Relaxed structures from a DFT study of interstitial H in amorphous In-Ga-Zn oxide (In:Ga:Zn = 5:1:6)

They can include metastable forms and reference structures, such as a clean host or a free molecule. Learned potentials proposed many of the starting structures, and made any amorphous part.

A periodic cell (Ga6HIn30O90Zn36, charge -1), relaxed in r2SCAN:
163
Lattice="12.7801 0 0 0 12.7801 0 0 0 12.7801" pbc="T T T"
Zn 11.857 1.411 0.082
Zn 8.196 6.955 0.135
O 2.28 10.19 0.191
Zn 9.742 3.926 0.317
Zn 2.009 5.914 0.316
O 12.217 9.863 0.372
O 5.667 9.595 0.577
O 7.36 12.619 0.551
O 4.11 12.706 0.705
In 11.714 6.206 0.761
Zn 4.603 7.98 0.84
O 10.841 12.745 1.037
O 5.38 2.743 1.147
In 8.889 1.024 1.245
Zn 6.833 4.025 1.23
O 0.374 2.266 1.345
In 5.681 11.599 1.398
O 8.47 3.003 1.722
O 0.761 5.467 1.727
O 8.077 8.009 1.693
In 8.683 9.943 1.76
O 10.845 4.545 1.96
Zn 2.518 10.036 2.186
O 11.18 7.506 2.313
O 1.325 8.498 2.327
In 12.162 9.33 2.398
O 6.708 5.33 2.638
Zn 12.638 3.874 2.666
O 4.5 7.603 2.721
Zn 1.2 1.181 2.756
Ga 5.035 1.986 2.766
O 4.253 10.6 2.802
O 7.076 10.7 2.841
O 10.364 10.397 2.888
Zn 7.834 6.802 3.122
O 1.893 11.833 3.054
Zn 10.757 12.339 3.059
O 5.711 0.304 3.224
O 3.194 1.52 3.162
O 9.042 0.456 3.31
In 9.346 3.927 3.369
O 2.97 5.159 3.428
In 1.487 6.61 3.418
In 5.668 9.166 3.439
In 4.952 5.73 3.632
O 12.423 0.226 3.651
Ga 10.982 6.686 3.935
O 5.036 3.297 4.048
In 3.787 12.323 3.956
Zn 7.412 12.289 4.043
O 0.811 2.831 4.068
O 9.299 5.924 4.156
O 12.419 5.594 4.256
In 2.846 3.319 4.373
O 12.474 10.076 4.354
O 6.851 7.729 4.506
Ga 0.729 11.599 4.499
O 7.949 3.06 4.635
O 10.776 3.014 4.679
Zn 10.493 9.832 4.86
Zn 12.306 1.554 5.096
O 1.913 7.536 5.242
O 11.019 7.977 5.223
O 8.593 10.347 5.213
In 9.226 1.596 5.328
O 5.181 9.793 5.423
O 2.021 10.354 5.592
In 6.346 3.696 5.729
O 5.067 5.37 5.681
Zn 0.568 8.908 5.68
Zn 3.403 8.927 5.758
O 10.512 0.011 5.893
O 7.752 0.071 5.922
In 11.942 4.465 5.995
Zn 8.755 6.138 6.032
In 7.236 9.03 6.049
O 3.955 12.533 6.009
O 0.578 12.579 6.086
O 3.129 2.78 6.303
Ga 9.213 11.562 6.456
O 12.302 2.52 6.844
O 1.075 4.834 6.845
O 10.812 10.256 6.898
O 7.49 5.057 6.975
O 10.434 5.542 7.038
Zn 5.145 11.191 6.953
O 8.652 7.831 7.121
Zn 5.449 6.222 7.247
O 3.797 7.594 7.184
In 2.168 11.736 7.22
Zn 11.856 11.926 7.161
O 6.14 2.407 7.339
In 1.919 6.628 7.324
In 10.797 7.999 7.318
In 4.291 1.444 7.406
O 9.145 2.219 7.438
In 1.484 2.81 7.51
O 0.248 8.091 7.474
O 6.386 9.744 7.801
In 7.503 0.908 7.992
O 3.6 10.396 8.07
O 2.348 0.803 8.194
Zn 10.991 1.957 8.167
O 8.676 11.743 8.211
In 8.954 4.245 8.254
O 5.618 12.666 8.282
Zn 4.824 8.711 8.393
O 11.543 0.231 8.808
O 5.946 6.904 8.926
Zn 7.803 7.58 8.875
O 0.839 10.95 8.854
Zn 12.717 9.228 9.082
Zn 7.373 10.707 9.132
O 3.9 2.728 9.221
O 1.242 3.005 9.531
O 10.554 3.356 9.521
O 2.657 6.153 9.463
O 10.954 8.345 9.456
O 8.771 6 9.62
Zn 9.903 12.317 9.642
O 12.462 5.795 9.675
Zn 5.683 2.935 9.906
O 7.614 3.472 9.873
Zn 2.536 1.445 10.034
In 2.738 10.137 9.956
O 8.444 0.74 10.07
Zn 2.894 4.212 10.086
O 8.025 9.086 10.148
Zn 12.732 12.153 10.111
Zn 4.923 12.461 10.105
O 4.423 8.856 10.349
In 10.646 6.357 10.442
In 12.426 3.879 10.54
Zn 1.114 6.742 10.535
O 1.228 8.842 10.581
O 3.107 12.045 10.614
Zn 9.163 2.455 10.668
In 4.408 6.713 10.657
O 10.984 11.1 10.735
O 6.38 11.255 10.716
O 5.082 4.717 10.781
In 7.105 5.312 10.825
O 5.657 1.289 11.021
In 9.878 9.283 11.094
In 6.258 9.277 11.416
Zn 7.227 0.152 11.464
H 12.516 2.333 11.581
O 1.727 4.525 11.73
O 6.463 7.185 11.787
O 2.628 1.604 11.98
O 11.129 4.897 11.983
O 0.173 12.469 12.023
O 9.999 7.448 12.138
O 9.926 2.059 12.398
O 0.47 7.213 12.413
O 3.46 6.984 12.526
Ga 0.964 8.998 12.477
Zn 4.563 1.629 12.582
Ga 11.257 11.382 12.618
In 2.295 12.294 12.56
Zn 1.479 2.935 12.734
O 8.043 4.992 12.687
O 9.48 10.499 12.748

A periodic cell (Ga6HIn30O90Zn36, charge -1), relaxed in HSE06:
163
Lattice="12.7801 0 0 0 12.7801 0 0 0 12.7801" pbc="T T T"
Zn 11.855 1.397 0.088
Zn 8.208 6.966 0.124
O 2.254 10.199 0.214
Zn 9.752 3.935 0.327
Zn 2.051 5.907 0.324
O 12.214 9.865 0.392
O 7.341 12.659 0.545
O 5.693 9.596 0.552
O 4.109 12.675 0.688
In 11.772 6.175 0.785
Zn 4.684 7.94 0.84
O 10.817 12.738 1.023
In 8.88 1.034 1.239
O 5.389 2.731 1.156
O 0.39 2.244 1.335
Zn 6.844 4.022 1.256
In 5.685 11.588 1.387
O 8.491 3.01 1.74
O 0.799 5.458 1.745
O 8.113 7.986 1.705
In 8.687 9.915 1.765
O 10.879 4.525 1.967
Zn 2.516 10.036 2.199
O 11.216 7.478 2.317
O 1.323 8.493 2.382
In 12.165 9.311 2.406
Zn 12.671 3.846 2.648
O 6.669 5.346 2.633
O 4.538 7.61 2.726
Zn 1.206 1.165 2.761
Ga 5.042 1.981 2.773
O 4.264 10.605 2.8
O 7.082 10.694 2.821
O 10.367 10.382 2.878
Zn 10.755 12.335 3.041
Zn 7.817 6.791 3.137
O 1.904 11.831 3.089
O 5.708 0.297 3.218
O 3.206 1.514 3.16
O 9.048 0.467 3.295
In 9.387 3.914 3.376
In 1.476 6.599 3.447
O 2.966 5.161 3.47
In 5.667 9.183 3.458
In 4.937 5.735 3.633
O 12.424 0.209 3.651
Ga 10.978 6.681 3.944
In 3.795 12.325 3.95
Zn 7.419 12.305 4.016
O 0.833 2.818 4.058
O 5.042 3.278 4.062
O 9.304 5.906 4.148
O 12.415 5.603 4.285
In 2.861 3.302 4.368
O 12.466 10.071 4.351
O 6.87 7.769 4.506
Ga 0.724 11.591 4.511
O 7.975 3.075 4.636
O 10.787 3 4.689
Zn 10.482 9.835 4.85
Zn 12.315 1.558 5.085
O 10.977 7.974 5.229
O 8.586 10.355 5.223
In 9.225 1.604 5.333
O 1.895 7.53 5.258
O 5.168 9.783 5.426
O 2 10.353 5.62
In 6.37 3.702 5.72
O 5.108 5.373 5.66
Zn 0.564 8.913 5.685
Zn 3.388 8.934 5.78
O 10.501 0.019 5.888
O 7.755 0.088 5.907
In 11.942 4.464 6.009
Zn 8.782 6.124 6.045
O 3.939 12.537 5.998
In 7.248 9.035 6.054
O 0.575 12.572 6.091
O 3.107 2.781 6.3
Ga 9.198 11.583 6.445
O 12.318 2.524 6.842
O 1.058 4.845 6.878
O 10.801 10.27 6.892
Zn 5.127 11.194 6.944
O 7.505 5.042 6.976
O 10.425 5.485 7.041
O 8.652 7.829 7.126
Zn 5.415 6.229 7.238
O 3.769 7.581 7.191
In 2.162 11.748 7.225
Zn 11.842 11.945 7.156
O 6.133 2.394 7.301
In 1.892 6.639 7.325
In 10.775 8.074 7.318
In 4.285 1.456 7.387
O 9.139 2.214 7.442
In 1.484 2.824 7.515
O 0.226 8.092 7.476
O 6.377 9.748 7.779
In 7.493 0.914 7.976
O 3.583 10.389 8.059
O 2.363 0.809 8.19
Zn 10.995 1.964 8.157
O 8.661 11.753 8.196
In 8.951 4.238 8.259
O 5.611 12.68 8.263
Zn 4.822 8.707 8.385
O 11.53 0.233 8.811
O 5.93 6.926 8.904
Zn 7.798 7.562 8.88
O 0.84 10.948 8.858
Zn 12.719 9.221 9.087
Zn 7.357 10.71 9.11
O 3.89 2.764 9.199
O 10.938 8.362 9.448
O 1.222 3.02 9.525
O 10.557 3.35 9.524
O 2.659 6.168 9.475
O 8.774 5.992 9.63
Zn 9.889 12.323 9.627
O 12.45 5.812 9.709
Zn 5.666 2.952 9.921
O 7.617 3.477 9.874
In 2.732 10.123 9.936
Zn 2.546 1.476 10.021
O 8.428 0.74 10.06
Zn 2.864 4.233 10.068
O 8.01 9.098 10.132
Zn 12.708 12.138 10.113
Zn 4.916 12.458 10.086
O 4.413 8.851 10.342
In 12.407 3.893 10.537
In 10.639 6.378 10.451
Zn 1.12 6.736 10.565
O 1.225 8.852 10.591
O 3.109 12.01 10.603
Zn 9.162 2.445 10.661
In 4.426 6.71 10.65
O 10.955 11.104 10.747
O 6.371 11.254 10.699
O 5.119 4.737 10.775
In 7.128 5.301 10.845
O 5.632 1.292 11.007
In 9.848 9.297 11.08
In 6.245 9.282 11.391
Zn 7.202 0.154 11.451
H 12.532 2.361 11.582
O 1.728 4.529 11.737
O 6.482 7.197 11.767
O 2.633 1.582 11.965
O 11.134 4.929 11.997
O 0.172 12.461 12.023
O 9.983 7.479 12.104
O 9.922 2.071 12.404
O 0.503 7.22 12.446
O 3.522 6.95 12.533
Ga 0.953 9.014 12.478
In 2.304 12.279 12.528
Zn 4.57 1.608 12.595
Ga 11.238 11.366 12.626
Zn 1.473 2.909 12.697
O 8.049 4.995 12.697
O 9.469 10.48 12.758

A periodic cell (Ga6In30O90Zn36), relaxed in r2SCAN:
162
Lattice="12.7801 0 0 0 12.7801 0 0 0 12.7801" pbc="T T T"
Zn 8.2 6.973 0.119
Zn 11.852 1.356 0.167
O 2.251 10.279 0.174
Zn 9.8 3.951 0.311
Zn 1.985 5.996 0.268
O 12.195 9.936 0.392
O 7.311 12.758 0.489
O 5.681 9.61 0.576
In 11.712 6.274 0.745
O 4.155 12.756 0.654
Zn 4.639 7.968 0.827
O 5.405 2.793 1.133
O 10.785 12.722 1.081
In 8.895 1.04 1.238
O 0.351 2.323 1.243
Zn 6.876 4.047 1.234
In 5.702 11.639 1.371
O 8.531 3.029 1.692
O 0.776 5.511 1.692
O 8.072 8.004 1.687
In 8.685 9.93 1.793
O 10.848 4.615 1.956
Zn 2.518 10.076 2.161
O 11.204 7.541 2.328
O 1.326 8.543 2.31
In 12.161 9.379 2.417
Zn 1.183 1.242 2.718
Zn 12.62 3.969 2.681
O 6.73 5.331 2.657
O 4.501 7.623 2.709
Ga 5.045 2.034 2.752
O 4.253 10.64 2.764
O 7.076 10.748 2.821
O 10.349 10.42 2.914
O 1.88 11.88 3.015
O 3.189 1.574 3.102
Zn 7.85 6.815 3.132
Zn 10.723 12.366 3.15
O 5.71 0.346 3.2
O 9.017 0.508 3.31
In 9.353 3.955 3.379
O 2.983 5.189 3.429
In 1.515 6.656 3.396
In 5.66 9.205 3.416
O 12.42 0.293 3.628
In 4.968 5.76 3.634
Ga 11.011 6.71 3.949
In 3.777 12.372 3.894
O 0.814 2.87 3.981
Zn 7.397 12.348 4.044
O 5.041 3.296 4.089
O 9.323 5.954 4.166
O 12.451 5.611 4.272
In 2.844 3.344 4.364
O 12.463 10.139 4.356
O 6.839 7.76 4.481
Ga 0.727 11.656 4.476
O 7.948 3.095 4.654
O 10.79 3.061 4.696
Zn 10.476 9.865 4.882
Zn 12.364 1.622 5.097
O 1.889 7.567 5.24
O 11.055 8.015 5.225
O 8.558 10.389 5.212
In 9.248 1.641 5.345
O 5.162 9.806 5.4
O 2.011 10.394 5.576
O 5.067 5.4 5.686
Zn 0.548 8.953 5.673
Zn 3.381 8.958 5.717
In 6.355 3.738 5.768
O 10.487 12.771 5.813
O 7.726 0.15 5.932
O 3.95 12.555 5.944
In 11.982 4.504 6.042
Zn 8.773 6.162 6.039
In 7.223 9.045 6.037
O 0.562 12.622 6.07
O 3.042 2.777 6.29
Ga 9.169 11.603 6.454
O 12.376 2.564 6.847
O 10.787 10.282 6.906
Zn 5.139 11.225 6.9
O 1.068 4.866 7.027
O 7.513 5.081 6.981
O 10.46 5.593 7.057
O 8.648 7.86 7.114
Zn 11.822 11.967 7.123
Zn 5.385 6.312 7.227
O 3.769 7.663 7.182
In 2.142 11.768 7.203
In 4.265 1.44 7.3
In 10.796 8.033 7.321
In 1.898 6.702 7.35
O 9.174 2.252 7.456
O 6.057 2.534 7.503
O 0.247 8.171 7.49
In 1.539 2.861 7.704
O 6.375 9.8 7.772
In 7.503 0.975 8.009
O 3.597 10.479 8.084
O 2.428 0.804 8.198
Zn 11.079 2.029 8.202
O 8.649 11.797 8.21
O 5.614 12.717 8.216
In 8.972 4.281 8.261
Zn 4.795 8.806 8.38
O 11.48 0.243 8.769
O 5.923 6.995 8.889
Zn 7.791 7.617 8.868
O 0.824 11.049 8.868
Zn 12.67 9.35 9.067
Zn 7.341 10.757 9.115
O 3.594 2.925 9.159
O 10.583 3.431 9.537
O 2.664 6.269 9.502
O 10.94 8.398 9.461
O 12.479 5.916 9.639
O 8.763 6.046 9.627
Zn 9.876 12.342 9.645
O 0.764 2.506 9.659
Zn 5.59 3.009 9.656
O 7.627 3.501 9.858
In 2.712 10.229 9.963
Zn 4.877 12.5 10.022
O 8.443 0.801 10.077
Zn 2.488 1.456 10.072
O 8.004 9.137 10.139
Zn 12.714 12.302 10.097
Zn 3.046 4.397 10.23
In 10.643 6.4 10.422
O 4.417 8.957 10.353
In 12.479 4.019 10.481
Zn 1.106 6.912 10.492
In 4.466 6.825 10.621
O 1.187 8.953 10.581
O 3.072 12.14 10.622
Zn 9.203 2.496 10.659
O 5.067 4.759 10.672
O 6.344 11.332 10.69
In 7.112 5.299 10.829
O 10.967 11.145 10.757
O 5.57 1.406 10.858
In 9.857 9.308 11.086
Zn 7.141 0.269 11.404
In 6.264 9.348 11.413
O 1.657 4.54 11.652
O 6.47 7.209 11.751
O 2.669 1.692 12.017
O 11.213 4.904 11.958
O 0.148 12.639 12.014
O 10.028 7.457 12.146
O 10.084 2.096 12.365
O 0.478 7.287 12.402
Zn 4.627 1.68 12.537
O 3.507 6.958 12.504
Ga 0.931 9.089 12.475
Ga 11.168 11.396 12.63
In 2.296 12.384 12.58
O 8.079 5.008 12.675
Zn 1.557 3.017 12.768
O 9.422 10.493 12.752

A periodic cell (Ga6HIn30O90Zn36, charge +1), relaxed in r2SCAN:
163
Lattice="12.7801 0 0 0 12.7801 0 0 0 12.7801" pbc="T T T"
Zn 1.817 6.042 0.061
O 2.091 10.324 0.114
Zn 11.763 1.571 0.235
Zn 9.691 4.03 0.295
Zn 8.019 6.984 0.281
O 12.029 9.936 0.264
O 7.215 0.083 0.479
O 5.446 9.626 0.57
O 4.141 0.026 0.669
In 11.635 6.348 0.822
Zn 4.36 8.068 0.793
O 10.806 0.014 0.981
O 5.31 2.846 1.141
In 8.859 1.073 1.193
O 0.364 2.393 1.262
Zn 6.799 4.079 1.284
In 5.657 11.619 1.338
O 0.772 5.585 1.607
O 8.475 3.06 1.688
O 10.823 4.623 1.916
O 7.842 7.926 1.905
In 8.572 9.821 1.882
Zn 2.42 10.096 2.098
O 1.225 8.561 2.197
In 12.059 9.427 2.432
Zn 12.675 4.02 2.529
O 11.14 7.572 2.476
O 10.316 10.518 2.552
Ga 4.916 2.025 2.712
O 4.266 7.655 2.693
O 4.155 10.648 2.723
Zn 1.053 1.245 2.812
O 6.66 5.26 2.808
O 6.997 10.747 2.882
O 5.581 0.34 3.122
O 3.039 1.569 3.084
O 1.782 11.794 3.059
Zn 10.668 12.318 3.061
O 8.971 0.504 3.259
In 9.354 3.987 3.346
In 1.626 6.728 3.286
Zn 7.825 6.713 3.329
In 5.555 9.192 3.323
O 3.011 5.187 3.438
O 12.363 0.2 3.625
In 4.938 5.927 3.757
In 3.677 12.354 3.861
Zn 7.257 12.47 3.878
O 0.729 2.984 4.05
Ga 11.111 6.756 4.107
O 4.966 3.095 4.196
O 12.54 5.606 4.154
O 9.41 5.978 4.244
In 2.82 3.35 4.361
O 12.355 9.972 4.414
O 10.756 2.858 4.518
O 6.556 7.647 4.495
Ga 0.65 11.45 4.512
O 7.952 3.147 4.631
O 2 7.528 5.217
Zn 12.191 1.222 5.254
In 9.173 1.628 5.264
O 5.175 9.91 5.323
O 8.8 10.103 5.438
In 12.206 4.067 5.541
O 1.936 10.303 5.647
In 6.33 3.729 5.715
O 11.417 7.633 5.723
Zn 0.498 8.798 5.746
Zn 3.419 9.021 5.721
O 7.606 0.13 5.78
O 4.965 5.327 5.779
O 10.435 12.741 5.849
O 3.85 12.574 5.909
In 7.104 8.976 5.984
Zn 8.963 6.123 6.146
O 0.469 12.475 6.088
O 2.92 2.867 6.326
Zn 10.216 9.057 6.337
Ga 8.96 11.696 6.272
O 12.394 2.416 6.828
O 7.523 5.099 6.943
O 10.569 5.081 6.902
Zn 5.127 11.248 6.86
O 8.657 7.846 7.001
O 0.904 4.986 7.061
O 4.097 7.694 7.078
In 4.227 1.484 7.193
In 2.352 6.586 7.205
In 2.131 11.758 7.208
Zn 11.728 11.887 7.209
Zn 5.664 6.219 7.26
O 9.095 2.209 7.387
O 6.019 2.563 7.488
In 12.053 6.41 7.498
O 11.289 10.065 7.551
O 0.677 7.954 7.714
O 6.402 9.829 7.726
In 1.489 2.812 7.791
In 7.446 0.977 8.026
Zn 10.977 2.017 8.128
O 3.611 10.471 8.059
O 8.659 11.834 8.093
O 5.568 12.752 8.116
O 2.428 0.825 8.192
In 8.928 4.208 8.254
Zn 4.871 8.853 8.424
O 11.42 0.27 8.784
Zn 7.912 7.635 8.804
Zn 12.681 9.532 8.834
O 6.079 6.879 8.981
O 0.929 11.238 8.965
O 3.501 3.007 9.124
H 10.456 8.787 9.064
Zn 7.475 10.673 9.073
O 2.696 6.293 9.42
O 10.543 3.365 9.523
Zn 5.55 3.052 9.644
O 12.311 5.914 9.572
O 8.848 6.021 9.567
Zn 9.845 12.327 9.632
O 0.643 2.309 9.719
O 7.582 3.541 9.848
O 11.002 8.459 9.801
Zn 0.229 0.106 9.866
Zn 4.94 12.437 9.936
O 8.391 0.814 10.027
O 8.168 9.102 10.044
In 2.731 10.244 9.964
Zn 2.689 1.457 10.072
Zn 3.053 4.479 10.246
Zn 1.061 7.044 10.216
O 4.488 9.006 10.349
In 12.388 3.954 10.483
O 1.14 8.999 10.49
In 10.548 6.442 10.635
In 4.5 6.902 10.626
O 6.411 11.317 10.592
O 3.156 12.162 10.613
Zn 9.123 2.495 10.654
O 5.026 4.786 10.688
O 5.53 1.409 10.784
In 7.086 5.397 10.756
O 10.585 11.246 11.029
Zn 7.125 0.231 11.372
In 9.782 9.374 11.439
O 1.528 4.509 11.534
In 6.48 9.408 11.548
O 6.469 7.249 11.766
O 0.209 0.007 11.919
O 2.708 1.725 11.997
O 11.198 4.911 11.97
O 0.294 7.299 12.245
O 10.019 2.179 12.356
O 3.365 7.008 12.401
O 9.959 7.438 12.387
Ga 0.802 9.093 12.366
Zn 4.686 1.692 12.51
Ga 11.58 11.662 12.507
In 2.343 12.409 12.54
Zn 1.574 3.013 12.727
O 7.979 5.038 12.666
O 8.266 10.012 12.656

A periodic cell (Ga6HIn30O90Zn36, charge +1), relaxed in HSE06:
163
Lattice="12.7801 0 0 0 12.7801 0 0 0 12.7801" pbc="T T T"
Zn 1.845 6.043 0.066
O 2.085 10.326 0.147
Zn 11.75 1.564 0.248
Zn 9.698 4.038 0.305
Zn 8.053 6.99 0.254
O 12.051 9.941 0.282
O 7.23 0.069 0.491
O 5.457 9.637 0.549
O 4.142 12.778 0.652
In 11.661 6.346 0.808
Zn 4.404 8.057 0.801
O 10.79 0.011 0.968
In 8.849 1.085 1.201
O 5.314 2.833 1.154
O 0.364 2.389 1.251
Zn 6.802 4.079 1.301
In 5.652 11.61 1.341
O 0.783 5.593 1.612
O 8.483 3.065 1.708
O 10.832 4.627 1.91
O 7.946 7.899 1.89
In 8.558 9.817 1.866
Zn 2.403 10.102 2.13
O 1.22 8.558 2.258
In 12.048 9.411 2.437
Zn 12.689 4.022 2.513
O 11.176 7.547 2.469
O 10.308 10.501 2.524
Ga 4.915 2.021 2.723
O 4.306 7.673 2.701
O 4.155 10.66 2.729
Zn 1.044 1.262 2.833
O 6.625 5.28 2.801
O 6.992 10.734 2.875
Zn 10.665 12.303 3.036
O 5.576 0.334 3.121
O 3.042 1.573 3.094
O 1.789 11.802 3.098
O 8.978 0.51 3.255
In 1.593 6.716 3.313
Zn 7.805 6.716 3.325
In 9.38 3.981 3.35
In 5.534 9.221 3.367
O 3.002 5.2 3.467
O 12.356 0.194 3.626
In 4.923 5.941 3.747
In 3.678 12.365 3.865
Zn 7.264 12.473 3.864
O 0.746 3.001 4.043
Ga 11.097 6.741 4.099
O 4.966 3.073 4.213
O 12.526 5.596 4.165
O 9.403 5.965 4.236
In 2.832 3.352 4.367
O 12.34 9.983 4.404
O 10.755 2.852 4.529
O 6.582 7.699 4.49
Ga 0.64 11.45 4.522
O 7.968 3.163 4.632
O 1.968 7.518 5.23
Zn 12.148 1.194 5.268
In 9.16 1.638 5.273
O 5.16 9.911 5.343
In 12.214 4.052 5.531
O 8.803 10.128 5.461
In 6.342 3.726 5.704
O 5.015 5.334 5.742
O 11.401 7.624 5.712
Zn 0.482 8.794 5.725
O 1.909 10.303 5.664
O 7.615 0.141 5.771
Zn 3.396 9.035 5.766
O 3.84 12.586 5.908
O 10.429 12.768 5.88
In 7.12 8.998 5.984
Zn 8.963 6.115 6.147
O 0.457 12.469 6.097
O 2.918 2.877 6.331
Zn 10.211 9.053 6.336
Ga 8.959 11.717 6.287
O 12.394 2.419 6.82
O 10.568 5.077 6.907
Zn 5.116 11.254 6.872
O 7.532 5.083 6.95
O 8.645 7.844 6.992
O 0.897 4.991 7.058
O 4.063 7.669 7.075
In 4.225 1.493 7.191
Zn 5.665 6.216 7.244
In 2.319 6.597 7.215
In 2.131 11.77 7.198
Zn 11.727 11.882 7.229
O 9.088 2.21 7.396
O 6.022 2.547 7.456
In 12.047 6.396 7.483
O 11.262 10.065 7.566
O 0.65 7.939 7.718
O 6.398 9.832 7.713
In 1.48 2.801 7.773
In 7.441 0.985 8.031
O 3.594 10.447 8.023
Zn 10.983 2.026 8.135
O 8.644 11.852 8.1
O 5.564 12.767 8.12
O 2.429 0.833 8.183
In 8.921 4.203 8.26
Zn 4.891 8.818 8.409
O 11.419 0.277 8.802
Zn 7.908 7.63 8.803
Zn 12.68 9.52 8.818
O 0.931 11.222 8.933
O 6.058 6.919 8.95
H 10.481 8.807 9.046
O 3.525 3.007 9.13
Zn 7.457 10.676 9.064
O 2.691 6.303 9.426
O 10.543 3.378 9.525
O 12.299 5.93 9.565
O 8.837 6.015 9.578
Zn 9.838 12.334 9.641
O 0.654 2.371 9.695
Zn 5.549 3.049 9.665
O 7.579 3.548 9.849
O 10.989 8.46 9.796
Zn 0.205 0.029 9.888
In 2.742 10.225 9.921
Zn 4.94 12.445 9.946
O 8.384 0.82 10.033
O 8.16 9.11 10.032
Zn 2.671 1.481 10.062
Zn 3.057 4.492 10.23
Zn 1.055 7.056 10.222
O 4.481 8.998 10.332
In 12.397 3.987 10.466
O 1.151 9.018 10.493
In 10.541 6.44 10.621
In 4.511 6.908 10.626
O 6.406 11.313 10.593
O 3.144 12.131 10.586
Zn 9.13 2.496 10.652
O 5.042 4.812 10.673
O 5.532 1.403 10.802
In 7.093 5.388 10.771
O 10.578 11.237 11.039
Zn 7.122 0.22 11.38
In 9.768 9.369 11.412
O 1.539 4.503 11.543
In 6.485 9.412 11.539
O 6.493 7.255 11.74
O 0.209 12.757 11.915
O 2.698 1.69 11.991
O 11.214 4.926 11.957
O 0.333 7.31 12.256
O 10.005 2.189 12.371
O 3.416 6.982 12.413
O 9.991 7.446 12.357
Ga 0.808 9.11 12.362
Zn 4.678 1.677 12.526
Ga 11.573 11.648 12.517
In 2.362 12.377 12.509
O 8.269 9.983 12.644
Zn 1.586 2.995 12.718
O 7.983 5.034 12.664

A periodic cell (Ga6HIn30O90Zn36, charge +1), relaxed in r2SCAN:
163
Lattice="12.7801 0 0 0 12.7801 0 0 0 12.7801" pbc="T T T"
O 2.105 10.292 0.136
Zn 11.774 1.421 0.226
Zn 1.901 5.979 0.166
Zn 8.137 6.928 0.22
Zn 9.767 3.951 0.343
O 12.063 9.881 0.266
O 7.233 0.025 0.483
O 5.559 9.576 0.62
O 4.163 12.755 0.662
In 11.674 6.262 0.77
Zn 4.514 7.97 0.827
O 10.751 12.579 0.912
O 5.392 2.798 1.115
In 8.862 1.029 1.195
O 0.334 2.304 1.241
Zn 6.87 4.028 1.305
In 5.672 11.594 1.364
O 8.542 3.011 1.733
O 0.769 5.524 1.68
O 8.008 7.91 1.818
In 8.569 9.857 1.753
O 10.853 4.597 1.988
Zn 2.464 10.079 2.122
O 1.277 8.558 2.287
In 12.123 9.385 2.337
O 11.225 7.525 2.401
Zn 1.142 1.211 2.716
Ga 4.991 2.024 2.71
Zn 12.636 3.989 2.695
O 4.408 7.604 2.719
O 6.725 5.246 2.787
O 10.267 10.36 2.802
O 4.186 10.628 2.752
O 7.04 10.733 2.871
O 1.802 11.859 3.025
Zn 10.718 12.293 3.019
O 5.646 0.335 3.143
O 3.142 1.559 3.053
O 9.037 0.473 3.254
In 1.565 6.666 3.345
Zn 7.854 6.729 3.251
In 9.388 3.945 3.412
O 3 5.171 3.45
In 5.604 9.177 3.391
O 12.346 0.284 3.618
In 4.965 5.807 3.713
In 3.719 12.366 3.848
Zn 7.321 12.46 3.908
O 0.809 2.855 3.97
Ga 11.076 6.72 4.037
O 5.027 3.194 4.12
O 9.391 5.95 4.237
O 12.493 5.588 4.317
O 12.347 10.153 4.314
In 2.843 3.323 4.355
O 6.706 7.657 4.513
Ga 0.656 11.639 4.494
O 10.813 3.018 4.744
O 7.98 3.052 4.658
Zn 10.456 9.789 4.797
Zn 12.417 1.636 5.102
O 1.913 7.554 5.205
In 9.288 1.594 5.315
O 11.195 8.023 5.355
O 5.137 9.792 5.36
O 8.686 10.179 5.375
Zn 0.465 8.861 5.619
O 1.86 10.345 5.617
In 6.365 3.689 5.739
O 5.005 5.298 5.747
Zn 3.343 8.992 5.718
O 7.612 0.174 5.82
O 10.392 12.579 5.799
O 3.874 12.47 5.902
In 12.045 4.487 6.093
Zn 8.836 6.112 6.096
In 7.168 8.917 6.056
O 0.503 12.647 6.07
O 2.99 2.641 6.239
Ga 8.886 11.681 6.356
O 12.407 2.548 6.901
Zn 5.092 11.16 6.86
O 1.165 4.786 7.036
O 7.516 5.044 6.976
O 10.515 5.57 7.111
O 3.901 7.654 7.106
O 8.69 7.807 7.12
Zn 11.744 11.936 7.104
In 4.292 1.357 7.172
Zn 5.489 6.232 7.244
In 2.168 6.534 7.241
In 2.08 11.755 7.216
O 9.133 2.209 7.422
O 6.017 2.527 7.52
O 0.43 7.882 7.503
In 10.842 7.959 7.485
O 11.392 10.054 7.47
O 6.349 9.792 7.723
In 1.596 2.8 7.762
O 3.528 10.414 8.04
In 7.469 0.994 8.073
H 0.668 8.561 8.148
O 5.617 12.675 8.131
O 2.507 0.783 8.224
Zn 11.014 2.013 8.155
O 8.621 11.792 8.155
In 8.962 4.25 8.293
Zn 4.807 8.786 8.423
O 11.409 0.237 8.755
O 5.95 6.953 8.901
Zn 7.821 7.532 8.868
O 0.878 11.299 9.021
O 3.461 3.045 9.118
Zn 7.365 10.672 9.081
Zn 12.144 10.045 9.336
O 10.564 3.36 9.549
O 2.674 6.343 9.483
Zn 5.528 3.043 9.603
O 12.447 5.776 9.629
O 10.936 8.286 9.617
Zn 9.858 12.288 9.629
O 0.688 2.231 9.74
O 8.779 5.974 9.666
Zn 0.268 0.232 9.83
O 7.602 3.464 9.856
Zn 4.913 12.408 9.94
O 8.023 9.067 10.016
In 2.67 10.214 9.954
O 8.435 0.76 10.079
Zn 2.73 1.467 10.092
Zn 3.034 4.511 10.251
Zn 0.995 6.981 10.301
O 4.449 9.003 10.373
In 12.473 3.903 10.501
In 10.652 6.314 10.507
O 1.021 9.008 10.457
O 5.049 4.768 10.649
In 4.503 6.891 10.64
O 6.374 11.307 10.637
O 3.147 12.111 10.621
Zn 9.165 2.465 10.67
O 5.51 1.394 10.761
O 10.833 10.988 10.773
In 7.097 5.274 10.857
In 9.753 9.179 11.21
Zn 7.101 0.22 11.38
O 1.604 4.467 11.621
In 6.482 9.384 11.553
O 6.494 7.197 11.767
O 0.184 12.735 11.909
O 2.713 1.677 12.023
O 11.225 4.812 12.001
O 0.415 7.258 12.322
O 10.022 7.34 12.279
O 10.032 2.08 12.385
Ga 0.853 9.051 12.358
Ga 11.59 11.546 12.396
Zn 4.691 1.655 12.515
O 3.451 6.936 12.473
O 8.424 10.049 12.526
In 2.351 12.373 12.539
O 8.038 4.966 12.713
Zn 1.57 2.965 12.772
